Relaxed crystal structures

Zn2InSi2As5 (C2221), relaxed in r2SCAN+rVV10:
{"group": "C222_1", "cell": {"a": 27.955, "b": 5.658, "c": 5.69}, "sites": [["Zn", "4a", 0.0471, 0, 0], ["In", "4a", 0.2531, 0, 0], ["Si", "4a", 0.4516, 0, 0], ["Zn", "4a", 0.6433, 0, 0], ["Si", "4a", 0.8555, 0, 0], ["As", "4b", 0, 0.7346, 0.25], ["As", "8c", 0.0957, 0.2464, 0.262], ["As", "8c", 0.1912, 0.7646, 0.2483]]}

Zn2InGe2As5 (C2221), relaxed in r2SCAN+rVV10:
{"group": "C222_1", "cell": {"a": 28.479, "b": 5.724, "c": 5.736}, "sites": [["Zn", "4a", 0.0476, 0, 0], ["In", "4a", 0.2522, 0, 0], ["Ge", "4a", 0.4512, 0, 0], ["Zn", "4a", 0.6445, 0, 0], ["Ge", "4a", 0.8546, 0, 0], ["As", "4b", 0, 0.7464, 0.25], ["As", "8c", 0.0965, 0.247, 0.2504], ["As", "8c", 0.1929, 0.7564, 0.2448]]}

CsZnIn2Sb3 (P42/mmc), relaxed in r2SCAN+rVV10:
{"group": "P4_2/mmc", "cell": {"a": 7.9, "c": 7.875}, "sites": [["Cs", "2c", 0, 0.5, 0], ["Zn", "2e", 0, 0, 0.25], ["In", "4k", 0.2383, 0.5, 0.5], ["Sb", "2f", 0.5, 0.5, 0.25], ["Sb", "4j", 0.2322, 0, 0]]}
